Ca2ZnO3 (Pnma)

This crystal was modelled from Sr2ZnO3 (Pnma; itself a constructed crystal) by replacing Sr by Ca.

The geometry is from HSE06 (our DFT code, 420 eV cutoff) under symmetry constraints. Values from r2SCAN (our DFT code), the machine-learned potential MACE-MPA-0+D3(BJ) and r2SCAN+D3(BJ)-ATM (our DFT code) follow a separate relaxation.

Computing times, on virtual CPUs of a shared AMD EPYC server
Method | k-points | One run
HSE06 (our DFT code) | 2×5×2 | 1.7 min on 2 CPUs
r2SCAN (our DFT code) | 3×6×2 | 2.2 min on 1 CPU
r2SCAN+D3(BJ)-ATM (our DFT code) | 3×6×2 | 48 s on 1 CPU
r2SCAN50 (VASP) | 2×3×1 | not given
G0W0@r2SCAN (VASP) | 2×4×1 | not given
evGW0@r2SCAN (VASP) | 2×4×1 | not given
MACE-MPA-0+D3(BJ) | n/a | under 1 s on 1 CPU
One run is the wall time to compute the 24-atom cell from scratch, at fixed geometry with those k-points, plus any analysis of its bands, orbitals and charges, which differs between methods. Semilocal runs correct the energies, forces and stresses of HSE06 (our DFT code) for a coarse k-mesh, and a single run's time leaves them out.

The HSE06 k-mesh is coarse, which can put its gap about 0.05 eV off.

The crystal is orthorhombic, Pnma (No. 62), with a = 7.050 Å, b = 3.268 Å, c = 13.132 Å. Its sites are O 4c (0.068, 1/4, 0.5965), 4c (0.142, 1/4, 0.2367), 4c (0.358, 1/4, 0.4303); Zn 4c (0.092, 1/4, 0.3903); Ca 4c (0.114, 1/4, 0.7769), 4c (0.188, 1/4, 0.0573). Zn has 4 O at 1.95 to 2.05 Å.

At 0 K, HSE06 finds no imaginary vibration at the zone centre.

Band gap (eV): HSE06 gives 4.67, r2SCAN gives 3.65, r2SCAN+D3(BJ)-ATM gives 3.70
Formation energy (eV/atom): HSE06 gives −2.447, r2SCAN gives −2.638, MACE-MPA-0+D3(BJ) gives −2.641, r2SCAN+D3(BJ)-ATM gives −2.687
Volume per atom (Å³): HSE06 gives 12.61, r2SCAN gives 12.52, MACE-MPA-0+D3(BJ) gives 12.67, r2SCAN+D3(BJ)-ATM gives 12.39
Mean static permittivity: r2SCAN+D3(BJ)-ATM gives 13.8
Bulk modulus (GPa): MACE-MPA-0+D3(BJ) gives 110
Harmonic-mean electron mass (m_e): r2SCAN gives 0.391, r2SCAN+D3(BJ)-ATM gives 0.395

The self-consistent evGW0@r2SCAN in the program VASP gives a band gap of 5.12 eV. r2SCAN50 typically makes a semiconductor's gap 2.2 eV too wide. The hybrid r2SCAN50 in the program VASP disagrees on the band gap, giving 7.97 eV.